Relaxed crystal structures

Na3Al3(PO4)4 (P-1), relaxed in r2SCAN:
{"group": "P-1", "cell": {"a": 14.406, "b": 8.488, "c": 8.4, "alpha": 89.9, "beta": 55.48, "gamma": 89.95}, "sites": [["Al", "1a", 0, 0, 0], ["Na", "1f", 0.5, 0, 0.5], ["Na", "1e", 0.5, 0.5, 0], ["Na", "1g", 0, 0.5, 0.5], ["Na", "2i", 0.757, 0.638, 0.7481], ["Na", "2i", 0.4265, 0.6761, 0.3911], ["Na", "2i", 0.5756, 0.1798, 0.1095], ["Al", "2i", 0.1344, 0.0045, 0.1564], ["Al", "2i", 0.3529, 0.0006, 0.3602], ["Al", "2i", 0.6548, 0.4981, 0.1402], ["Al", "2i", 0.8634, 0.4997, 0.3529], ["P", "2i", 0.2376, 0.7933, 0.7516], ["P", "2i", 0.1001, 0.3491, 0.0347], ["P", "2i", 0.8968, 0.8566, 0.4537], ["P", "2i", 0.7586, 0.2875, 0.7465], ["P", "2i", 0.607, 0.8542, 0.0394], ["P", "2i", 0.3943, 0.352, 0.4576], ["O", "2i", 0.1429, 0.9001, 0.9152], ["O", "2i", 0.082, 0.163, 0.0504], ["O", "2i", 0.9831, 0.9358, 0.2526], ["O", "2i", 0.1746, 0.8165, 0.2055], ["O", "2i", 0.2829, 0.0772, 0.0045], ["O", "2i", 0.0875, 0.1037, 0.3852], ["O", "2i", 0.3201, 0.8124, 0.2828], ["O", "2i", 0.4053, 0.1104, 0.1265], ["O", "2i", 0.2172, 0.0885, 0.4912], ["O", "2i", 0.5094, 0.9269, 0.2305], ["O", "2i", 0.4073, 0.1733, 0.4338], ["O", "2i", 0.3287, 0.8952, 0.5821], ["O", "2i", 0.675, 0.3966, 0.9196], ["O", "2i", 0.5966, 0.6742, 0.0659], ["O", "2i", 0.4978, 0.4227, 0.2681], ["O", "2i", 0.698, 0.3018, 0.1844], ["O", "2i", 0.7879, 0.6087, 0.9943], ["O", "2i", 0.6017, 0.5978, 0.3719], ["O", "2i", 0.815, 0.3163, 0.3148], ["O", "2i", 0.899, 0.6034, 0.138], ["O", "2i", 0.7092, 0.5795, 0.5241], ["O", "2i", 0.0098, 0.4221, 0.2262], ["O", "2i", 0.9074, 0.6774, 0.434], ["O", "2i", 0.8366, 0.3988, 0.5819]]}

Ag3Al3(PO4)4 (P-1), relaxed in r2SCAN:
{"group": "P-1", "cell": {"a": 14.817, "b": 8.499, "c": 8.567, "alpha": 89.95, "beta": 54.82, "gamma": 89.64}, "sites": [["Al", "1a", 0, 0, 0], ["Ag", "1f", 0.5, 0, 0.5], ["Ag", "1e", 0.5, 0.5, 0], ["Ag", "1g", 0, 0.5, 0.5], ["Ag", "2i", 0.7706, 0.6483, 0.7453], ["Ag", "2i", 0.4411, 0.6853, 0.4205], ["Ag", "2i", 0.5603, 0.1899, 0.0819], ["Al", "2i", 0.1329, 0.0077, 0.1589], ["Al", "2i", 0.3451, 0.9996, 0.3631], ["Al", "2i", 0.665, 0.4952, 0.136], ["Al", "2i", 0.8622, 0.4993, 0.3505], ["P", "2i", 0.2321, 0.7926, 0.7548], ["P", "2i", 0.0981, 0.3498, 0.0328], ["P", "2i", 0.8991, 0.8619, 0.4488], ["P", "2i", 0.7629, 0.2819, 0.7432], ["P", "2i", 0.615, 0.8575, 0.0354], ["P", "2i", 0.3873, 0.3554, 0.4625], ["O", "2i", 0.141, 0.9044, 0.9133], ["O", "2i", 0.0804, 0.1649, 0.055], ["O", "2i", 0.9876, 0.9378, 0.2505], ["O", "2i", 0.1697, 0.821, 0.2143], ["O", "2i", 0.2801, 0.0757, 0.9965], ["O", "2i", 0.0865, 0.1045, 0.3905], ["O", "2i", 0.3171, 0.8144, 0.2793], ["O", "2i", 0.3863, 0.1135, 0.1408], ["O", "2i", 0.2084, 0.0732, 0.5045], ["O", "2i", 0.51, 0.9349, 0.2129], ["O", "2i", 0.3938, 0.1754, 0.4404], ["O", "2i", 0.3215, 0.8924, 0.5809], ["O", "2i", 0.6855, 0.3957, 0.9175], ["O", "2i", 0.6028, 0.6776, 0.074], ["O", "2i", 0.4967, 0.4237, 0.2831], ["O", "2i", 0.7059, 0.3005, 0.1802], ["O", "2i", 0.7933, 0.6061, 0.9942], ["O", "2i", 0.6156, 0.5977, 0.3616], ["O", "2i", 0.8231, 0.3163, 0.3012], ["O", "2i", 0.8948, 0.6081, 0.1434], ["O", "2i", 0.7112, 0.5734, 0.5247], ["O", "2i", 0.0075, 0.4282, 0.2171], ["O", "2i", 0.9063, 0.6825, 0.4217], ["O", "2i", 0.8375, 0.3871, 0.5719]]}

Na3Al3(PO4)4 (C2/c), relaxed in r2SCAN:
{"group": "C2/c", "cell": {"a": 19.314, "b": 6.225, "c": 10.245, "beta": 92.15}, "sites": [["Al", "4c", 0.25, 0.25, 0], ["Al", "8f", 0.3413, 0.518, 0.2536], ["P", "8f", 0.204, 0.5148, 0.2442], ["P", "8f", 0.4084, 0.3361, 0.0113], ["Na", "8f", 0.4155, 0.8507, 0.0214], ["Na", "4e", 0.5, 0.3757, 0.25], ["O", "8f", 0.2583, 0.4711, 0.136], ["O", "8f", 0.26, 0.5546, 0.3588], ["O", "8f", 0.1602, 0.3216, 0.2751], ["O", "8f", 0.16, 0.7107, 0.2121], ["O", "8f", 0.4016, 0.5039, 0.1224], ["O", "8f", 0.4093, 0.536, 0.3822], ["O", "8f", 0.3431, 0.1926, 0.0077], ["O", "8f", 0.4721, 0.2028, 0.0384]]}

Na3Al3(PO4)4 (P21/c), relaxed in r2SCAN:
{"group": "P2_1/c", "cell": {"a": 11.126, "b": 6.186, "c": 10.289, "beta": 119.84}, "sites": [["Al", "2a", 0, 0, 0], ["Al", "4e", 0.1842, 0.2529, 0.3496], ["P", "4e", 0.9086, 0.2515, 0.2005], ["P", "4e", 0.3158, 0.0792, 0.1699], ["Na", "4e", 0.3311, 0.5766, 0.1908], ["Na", "2d", 0.5, 0, 0.5], ["O", "4e", 0.0188, 0.2099, 0.149], ["O", "4e", 0.019, 0.2933, 0.3707], ["O", "4e", 0.8204, 0.0567, 0.1861], ["O", "4e", 0.8186, 0.4452, 0.1207], ["O", "4e", 0.3119, 0.228, 0.2895], ["O", "4e", 0.3097, 0.2714, 0.5472], ["O", "4e", 0.1847, 0.9362, 0.0997], ["O", "4e", 0.4426, 0.938, 0.2451]]}
